Relaxed crystal structures

W3B (R-3c), relaxed in r2SCAN:
{"group": "R-3c", "cell": {"a": 5.176, "c": 14.318}, "sites": [["W", "18e", 0.3096, 0, 0.25], ["B", "6b", 0, 0, 0]]}

W (P63/mmc), relaxed in r2SCAN:
{"group": "P6_3/mmc", "cell": {"a": 2.756, "c": 4.959}, "sites": [["W", "2c", "1/3", "2/3", 0.25]]}

Ta3B (R-3c), relaxed in r2SCAN:
{"group": "R-3c", "cell": {"a": 5.288, "c": 15.708}, "sites": [["Ta", "18e", 0.3204, 0, 0.25], ["B", "6b", 0, 0, 0]]}

Ru3B (R-3c), relaxed in r2SCAN:
{"group": "R-3c", "cell": {"a": 4.926, "c": 13.993}, "sites": [["Ru", "18e", 0.3115, 0, 0.25], ["B", "6b", 0, 0, 0]]}

Hf3O (R-3c), relaxed in PBEsol:
{"group": "R-3c", "cell": {"a": 5.524, "c": 15.223}, "sites": [["Hf", "18e", 0.3372, 0, 0.25], ["O", "6b", 0, 0, 0]]}

Re3Si (R-3c), relaxed in r2SCAN:
{"group": "R-3c", "cell": {"a": 7.023, "c": 8.277}, "sites": [["Re", "18e", 0.313, 0, 0.25], ["Si", "6b", 0, 0, 0]]}

Re (R-3c), relaxed in r2SCAN:
{"group": "R-3c", "cell": {"a": 7.254, "c": 7.949}, "sites": [["Re", "18e", 0.2849, 0, 0.25], ["Re", "6b", 0, 0, 0]]}

Re3Co (Pm-3n), relaxed in PBEsol:
{"group": "Pm-3n", "cell": {"a": 4.767}, "sites": [["Re", "6c", 0.25, 0, 0.5], ["Co", "2a", 0, 0, 0]]}

Re3Si (R-3c), relaxed in PBEsol:
{"group": "R-3c", "cell": {"a": 7.003, "c": 8.247}, "sites": [["Re", "18e", 0.3125, 0, 0.25], ["Si", "6b", 0, 0, 0]]}

ReTc3 (Pm-3n), relaxed in PBEsol:
{"group": "Pm-3n", "cell": {"a": 4.864}, "sites": [["Re", "2a", 0, 0, 0], ["Tc", "6c", 0.25, 0, 0.5]]}

Re3Al (Pm-3n), relaxed in PBEsol:
{"group": "Pm-3n", "cell": {"a": 4.869}, "sites": [["Re", "6c", 0.25, 0, 0.5], ["Al", "2a", 0, 0, 0]]}

Re3Ge (R-3c), relaxed in r2SCAN:
{"group": "R-3c", "cell": {"a": 7.146, "c": 8.262}, "sites": [["Re", "18e", 0.3156, 0, 0.25], ["Ge", "6b", 0, 0, 0]]}

Re3Ge (Pm-3n), relaxed in r2SCAN:
{"group": "Pm-3n", "cell": {"a": 4.894}, "sites": [["Re", "6c", 0.25, 0, 0.5], ["Ge", "2a", 0, 0, 0]]}
